Relaxed structures: P63/mmc Co(10-10) on Fm-3m CaS(100)

5 cells of Co(10-10) on 3 of CaS(100), with [0001] along [011]; the film is strained by +0.4% and −2.2% in the plane and +1.0% along its normal. The learned potential PET-MAD placed the film on the substrate, for up to three pairs of terminations. DFT then relaxed up to 6 Å on each side of the interface, with the rest of the substrate held and the rest of the film rigid, and the same atoms of each slab alone.

The interface (Ca21Co60S21), relaxed in r2SCAN+rVV10:
102
Lattice="4.0193 0 0 0 12.0579 0 0 0 44.8" pbc="T T F"
S 2.013 2.008 7.086
S 2.013 6.027 7.086
S 2.013 10.046 7.086
Ca 0.003 4.017 7.167
Ca 0.003 8.036 7.167
Ca 0.003 12.055 7.167
Ca 2.012 2.009 9.926
Ca 2.012 6.028 9.926
Ca 2.012 10.047 9.926
S 0.001 -0.001 9.961
S 0.001 4.019 9.961
S 0.001 8.038 9.961
Ca 0 0 12.784
S 2.01 2.01 12.784
Ca 0 4.019 12.784
S 2.01 6.029 12.784
Ca 0 8.039 12.784
S 2.01 10.048 12.784
S 0 0 15.626
Ca 2.01 2.01 15.626
S 0 4.019 15.626
Ca 2.01 6.029 15.626
S 0 8.039 15.626
Ca 2.01 10.048 15.626
Ca 0 0 18.468
S 2.01 2.01 18.468
Ca 0 4.019 18.468
S 2.01 6.029 18.468
Ca 0 8.039 18.468
S 2.01 10.048 18.468
Ca 2.007 2.012 21.237
S 4.017 4.02 21.239
Ca 2.007 6.027 21.238
S 4.017 8.053 21.279
Ca 2.007 10.049 21.293
S 4.017 12.044 21.278
S 2.004 2.051 23.975
Ca 4.013 4.018 24.035
S 2.004 5.986 23.978
Ca 4.013 0.058 24.08
Ca 4.013 7.981 24.081
S 2.003 10.049 24.205
Co 2.001 1.621 26.23
Co 2.001 6.425 26.231
Co 2.001 8.859 26.315
Co 2.001 11.245 26.315
Co 2 4.024 26.422
Co 4.01 0.404 27.048
Co 4.01 2.814 27.032
Co 4.01 5.232 27.033
Co 4.01 7.641 27.049
Co 4.01 10.052 27.049
Co 2 0.409 28.406
Co 2 2.797 28.414
Co 2 5.249 28.415
Co 2 7.637 28.407
Co 2 10.052 28.408
Co 4.01 1.61 29.175
Co 4.01 4.023 29.159
Co 4.01 6.435 29.175
Co 4.01 8.846 29.175
Co 4.01 11.258 29.175
Co 2 1.608 30.568
Co 2 4.023 30.562
Co 2 6.437 30.569
Co 2 8.845 30.564
Co 2 11.258 30.564
Co 4.009 0.406 31.328
Co 4.009 2.82 31.327
Co 4.009 5.225 31.327
Co 4.009 7.64 31.328
Co 4.009 10.052 31.333
Co 2 0.405 32.74
Co 2 2.817 32.74
Co 2 5.228 32.74
Co 2 7.64 32.74
Co 2 10.052 32.74
Co 4.009 1.611 33.459
Co 4.009 4.023 33.459
Co 4.009 6.434 33.459
Co 4.009 8.846 33.459
Co 4.009 11.257 33.459
Co 2 1.611 34.897
Co 2 4.023 34.897
Co 2 6.434 34.897
Co 2 8.846 34.897
Co 2 11.257 34.897
Co 4.009 0.405 35.616
Co 4.009 2.817 35.616
Co 4.009 5.228 35.616
Co 4.009 7.64 35.616
Co 4.009 10.052 35.616
Co 2 0.405 37.054
Co 2 2.817 37.054
Co 2 5.228 37.054
Co 2 7.64 37.054
Co 2 10.052 37.054
Co 4.009 1.611 37.773
Co 4.009 4.023 37.773
Co 4.009 6.434 37.773
Co 4.009 8.846 37.773
Co 4.009 11.257 37.773

The strained slab of P63/mmc Co(10-10) alone (Co60), relaxed in r2SCAN+rVV10:
60
Lattice="4.0193 0 0 0 12.0579 0 0 0 25.6" pbc="T T F"
Co 1.999 1.611 7.118
Co 1.999 4.023 7.118
Co 1.999 6.434 7.118
Co 1.999 8.846 7.118
Co 1.999 11.258 7.118
Co 4.008 0.406 7.773
Co 4.008 2.817 7.773
Co 4.008 5.229 7.773
Co 4.008 7.64 7.773
Co 4.008 10.052 7.773
Co 1.999 0.406 9.184
Co 1.999 2.817 9.184
Co 1.999 5.229 9.184
Co 1.999 7.64 9.184
Co 1.999 10.052 9.184
Co 4.008 1.611 9.944
Co 4.008 4.023 9.944
Co 4.008 6.434 9.944
Co 4.008 8.846 9.944
Co 4.008 11.258 9.944
Co 1.999 1.611 11.35
Co 1.999 4.023 11.35
Co 1.999 6.434 11.35
Co 1.999 8.846 11.35
Co 1.999 11.257 11.35
Co 4.008 0.406 12.105
Co 4.008 2.817 12.105
Co 4.008 5.229 12.105
Co 4.008 7.64 12.105
Co 4.008 10.052 12.105
Co 1.999 0.405 13.519
Co 1.999 2.817 13.519
Co 1.999 5.229 13.519
Co 1.999 7.64 13.519
Co 1.999 10.052 13.519
Co 4.008 1.611 14.238
Co 4.008 4.023 14.238
Co 4.008 6.434 14.238
Co 4.008 8.846 14.238
Co 4.008 11.257 14.238
Co 1.999 1.611 15.676
Co 1.999 4.023 15.676
Co 1.999 6.434 15.676
Co 1.999 8.846 15.676
Co 1.999 11.257 15.676
Co 4.008 0.405 16.395
Co 4.008 2.817 16.395
Co 4.008 5.229 16.395
Co 4.008 7.64 16.395
Co 4.008 10.052 16.395
Co 1.999 0.405 17.833
Co 1.999 2.817 17.833
Co 1.999 5.229 17.833
Co 1.999 7.64 17.833
Co 1.999 10.052 17.833
Co 4.008 1.611 18.552
Co 4.008 4.023 18.552
Co 4.008 6.434 18.552
Co 4.008 8.846 18.552
Co 4.008 11.257 18.552
